Relaxed structures: Im-3m W(110) on Fm-3m TiC(100)

4 cells of W(110) on 3 of TiC(100), with [001] along [011]; the film is strained by +2.7% and −3.2% in the plane and +0.4% along its normal. The learned potential PET-MAD placed the film on the substrate, for up to three pairs of terminations. DFT then relaxed up to 6 Å on each side of the interface, with the rest of the substrate held and the rest of the film rigid, and the same atoms of each slab alone.

The interface (C18Ti18W24), relaxed in r2SCAN+rVV10:
60
Lattice="3.0589 0 0 0 9.1767 0 0 0 38.4" pbc="T T F"
C 3.058 0 7.128
C 3.058 3.059 7.128
C 3.058 6.118 7.128
Ti 1.528 1.53 7.229
Ti 1.528 4.589 7.229
Ti 1.528 7.648 7.229
Ti 3.058 0.002 9.318
C 1.528 1.529 9.302
Ti 3.058 3.061 9.318
C 1.528 4.588 9.302
Ti 3.058 6.12 9.318
C 1.528 7.647 9.302
C 3.059 -0.001 11.455
Ti 1.528 1.532 11.462
C 3.059 3.058 11.455
Ti 1.528 4.591 11.462
C 3.059 6.117 11.455
Ti 1.528 7.65 11.462
C 1.529 1.542 13.647
Ti 3.058 3.06 13.597
C 1.529 4.578 13.647
Ti 3.058 6.125 13.6
C 1.529 7.648 13.609
Ti 3.058 9.172 13.6
Ti 1.529 1.539 15.717
Ti 1.529 4.58 15.717
Ti 1.529 7.648 15.728
C 3.058 0.023 15.764
C 3.058 6.096 15.764
C 3.058 3.06 15.885
Ti 3.058 6.195 17.811
Ti 3.058 9.101 17.811
C 1.529 7.648 17.915
Ti 3.058 3.06 18.017
C 1.529 1.511 18.604
C 1.529 4.609 18.605
W 1.529 7.649 20.045
W 3.058 0.82 20.224
W 3.058 5.3 20.224
W 1.528 3.06 20.298
W 3.058 7.649 22.411
W 1.528 0.745 22.468
W 3.058 3.06 22.487
W 1.528 5.375 22.468
W 3.058 0.76 24.689
W 1.528 3.06 24.713
W 3.058 5.36 24.689
W 1.528 7.649 24.682
W 1.529 0.766 26.937
W 3.058 3.06 26.937
W 1.529 5.354 26.937
W 3.058 7.649 26.937
W 0.002 0.763 29.17
W 1.532 3.058 29.17
W 0.002 5.352 29.17
W 1.532 7.646 29.17
W 1.536 0.762 31.333
W 0.007 3.056 31.333
W 1.536 5.35 31.333
W 0.007 7.645 31.333

The strained slab of Im-3m W(110) alone (W24), relaxed in r2SCAN+rVV10:
24
Lattice="3.0589 0 0 0 9.1767 0 0 0 25.6" pbc="T T F"
W 0 0.769 7.264
W 1.529 3.064 7.264
W 3.058 5.358 7.264
W 1.529 7.652 7.264
W 1.527 0.77 9.432
W 3.057 3.064 9.432
W 1.527 5.358 9.432
W 3.057 7.652 9.432
W 3.056 0.771 11.68
W 1.527 3.065 11.68
W 3.056 5.359 11.68
W 1.527 7.653 11.68
W 1.526 0.771 13.925
W 3.056 3.066 13.925
W 1.526 5.36 13.925
W 3.056 7.654 13.925
W 0 0.769 16.158
W 1.529 3.063 16.158
W 0 5.357 16.158
W 1.529 7.651 16.158
W 1.534 0.767 18.322
W 0.004 3.062 18.322
W 1.534 5.356 18.322
W 0.004 7.65 18.322
